Relaxed surfaces of La6As5N2H4 (P21/c)

Miller indices refer to the conventional cell with roughly a = 23.1 Å, b = 4.4 Å, c = 7.5 Å, beta = 96.5°. A slab's termination, or an adsorbate's site, needn't be the most stable one. Unless it was free, the lattice is the bulk crystal's, which may come from another functional.

A (100) slab (10 As, 8 H, 12 La and 4 N atoms), relaxed in r2SCAN:
34
Lattice="4.3652 0 0 0 7.4796 0 0 0 37.5832" pbc="T T F"
H 3.316 1.757 7.691
H 3.232 5.497 7.691
H 1.961 0.946 7.853
H 0.221 4.686 7.853
N 2.7 1.375 8.414
N 3.848 5.115 8.414
La 2.363 3.527 9.91
La 4.185 7.267 9.91
As 0.065 2.347 11.544
As 2.118 6.087 11.544
La 2.185 1.106 13.46
La 4.363 4.846 13.46
As 2.179 3.608 15.179
As 0.003 7.347 15.179
La 4.365 2.368 17.008
La 2.183 6.108 17.008
As 2.183 1.127 18.792
As 0 4.867 18.792
La 2.182 3.626 20.575
La 0.001 7.366 20.575
As 4.362 2.387 22.404
As 2.186 6.127 22.404
La 2.18 1.149 24.123
La 0.003 4.888 24.123
As 2.247 3.647 26.04
As 4.3 7.387 26.04
La 0.18 2.468 27.673
La 2.002 6.208 27.673
N 1.665 0.88 29.169
N 0.517 4.62 29.169
H 2.404 1.309 29.731
H 4.144 5.049 29.731
H 1.049 0.498 29.892
H 1.133 4.238 29.892

A (100) slab (20 As, 16 H, 24 La and 8 N atoms), relaxed in r2SCAN with the first 52 atoms held:
68
Lattice="4.3652 7.4796 0 -4.3652 7.4796 0 0 0 37.5832" pbc="T T F"
H -1.133 5.497 6.441
H -1.049 9.237 6.441
H 3.316 9.237 6.441
H -1.133 12.976 6.441
H 0.221 4.686 6.603
H -2.404 8.426 6.603
H 1.961 8.426 6.603
H 0.221 12.165 6.603
N -0.517 5.115 7.164
N -1.665 8.855 7.164
N 2.7 8.855 7.164
N -0.517 12.594 7.164
La -2.002 3.527 8.66
La -0.18 7.267 8.66
La 4.185 7.267 8.66
La -2.002 11.007 8.66
As 0.065 2.347 10.294
As -2.247 6.087 10.294
As 2.118 6.087 10.294
As 0.065 9.827 10.294
La -0.003 4.846 12.21
La -2.18 8.586 12.21
La 2.185 8.586 12.21
La -0.003 12.326 12.21
As 0.003 7.347 13.929
As -2.186 11.087 13.929
As 2.179 11.087 13.929
As 0.003 14.827 13.929
La -0.001 2.368 15.758
La -2.182 6.108 15.758
La 2.183 6.108 15.758
La -0.001 9.848 15.758
As 0 4.867 17.542
As -2.183 8.607 17.542
As 2.183 8.607 17.542
As 0 12.347 17.542
La 0.001 7.366 19.325
La -2.183 11.106 19.325
La 2.182 11.106 19.325
La 0.001 14.846 19.325
As -0.003 2.387 21.154
As -2.179 6.127 21.154
As 2.186 6.127 21.154
As -0.003 9.867 21.154
La 0.003 4.888 22.873
La -2.185 8.628 22.873
La 2.18 8.628 22.873
La 0.003 12.368 22.873
As -2.118 3.647 24.79
As -0.065 7.387 24.79
As 4.3 7.387 24.79
As -2.118 11.127 24.79
La 0.183 2.468 26.427
La -2.361 6.205 26.427
La 2.003 6.21 26.425
La 0.176 9.947 26.427
N 0.518 4.625 27.918
N -2.683 8.364 27.916
N 1.656 8.357 27.918
N 0.517 12.101 27.917
H -0.214 5.049 28.491
H -1.927 8.768 28.474
H 2.391 8.79 28.481
H -0.221 12.53 28.479
H 1.142 4.236 28.631
H -3.302 7.993 28.643
H 1.046 7.962 28.64
H 1.133 11.717 28.64
